Relaxed structures: Fm-3m Co2MnSi(110) on Fm-3m LiBr(110)

1 cell of Co2MnSi(110) on 1 of LiBr(110), with [1-10] along [1-10]; the film is strained by −2.4% and −2.4% in the plane and +2.6% along its normal. The learned potential PET-MAD placed the film on the substrate, for up to three pairs of terminations. DFT then relaxed up to 6 Å on each side of the interface, with the rest of the substrate held and the rest of the film rigid, and the same atoms of each slab alone.

The interface (10 Br, 12 Co, 10 Li, 6 Mn and 6 Si atoms), relaxed in r2SCAN+rVV10:
44
Lattice="3.8478 0 0 0 5.4416 0 0 0 43.2" pbc="T T F"
Br 1.933 5.436 6.651
Li 1.927 2.721 7.024
Li 0.011 0.007 8.423
Br 0.003 2.724 8.649
Br 1.923 5.437 10.534
Li 1.925 2.723 10.621
Li 0 0 12.444
Br 0 2.721 12.444
Br 1.924 0 14.368
Li 1.924 2.721 14.368
Li 0 0 16.291
Br 0 2.721 16.291
Br 1.924 0 18.215
Li 1.924 2.721 18.215
Li 3.847 0 20.142
Br 0.001 2.721 20.121
Li 1.923 2.719 22.053
Br 1.922 5.44 22.084
Br 0.006 2.72 23.848
Li 3.843 0.001 23.961
Mn 0.221 2.719 26.424
Co 2.148 1.279 26.656
Co 2.148 4.159 26.656
Si 0.227 5.44 26.741
Co 0.227 1.397 28.607
Si 2.15 2.719 28.565
Co 0.227 4.04 28.607
Mn 2.15 5.44 28.644
Co 2.149 1.355 30.614
Mn 0.225 2.719 30.616
Co 2.149 4.082 30.614
Si 0.225 5.44 30.594
Co 0.218 1.358 32.603
Si 2.142 2.719 32.603
Co 0.218 4.079 32.603
Mn 2.142 5.44 32.603
Co 2.142 1.358 34.624
Mn 0.218 2.719 34.624
Co 2.142 4.079 34.624
Si 0.218 5.44 34.624
Co 0.218 1.358 36.646
Si 2.142 2.719 36.646
Co 0.218 4.079 36.646
Mn 2.142 5.44 36.646

The slab of Fm-3m LiBr(110) alone (10 Br and 10 Li atoms), relaxed in r2SCAN+rVV10:
20
Lattice="3.8478 0 0 0 5.4416 0 0 0 30.72" pbc="T T F"
Br 1.933 5.436 6.683
Li 1.927 2.721 7.057
Li 0.011 0.007 8.455
Br 0.003 2.724 8.682
Br 1.923 5.437 10.566
Li 1.925 2.723 10.653
Li 0 0 12.476
Br 0 2.721 12.476
Br 1.924 0 14.4
Li 1.924 2.721 14.4
Li 0 0 16.323
Br 0 2.721 16.323
Br 1.924 0 18.247
Li 1.924 2.721 18.247
Li 0.001 0.005 20.071
Br 0 2.721 20.156
Br 1.923 0.001 22.041
Li 1.926 2.725 22.269
Li 3.847 0.003 23.663
Br 0.001 2.718 24.037

The strained slab of Fm-3m Co2MnSi(110) alone (12 Co, 6 Mn and 6 Si atoms), relaxed in r2SCAN+rVV10:
24
Lattice="3.8478 0 0 0 5.4416 0 0 0 24" pbc="T T F"
Mn 0.182 2.726 6.931
Co 2.106 1.294 7.04
Co 2.106 4.158 7.04
Si 0.182 0.005 7.106
Mn 2.107 0.005 9.037
Co 0.183 1.39 9.026
Si 2.107 2.726 8.983
Co 0.183 4.062 9.026
Si 0.183 0.005 11.009
Co 2.107 1.359 11.018
Mn 0.182 2.726 11.022
Co 2.107 4.092 11.018
Mn 2.107 0.005 13.011
Co 0.183 1.365 13.011
Si 2.107 2.726 13.011
Co 0.183 4.086 13.011
Si 0.183 0.005 15.032
Co 2.107 1.365 15.032
Mn 0.183 2.726 15.032
Co 2.107 4.086 15.032
Mn 2.107 0.005 17.054
Co 0.183 1.365 17.054
Si 2.107 2.726 17.054
Co 0.183 4.086 17.054
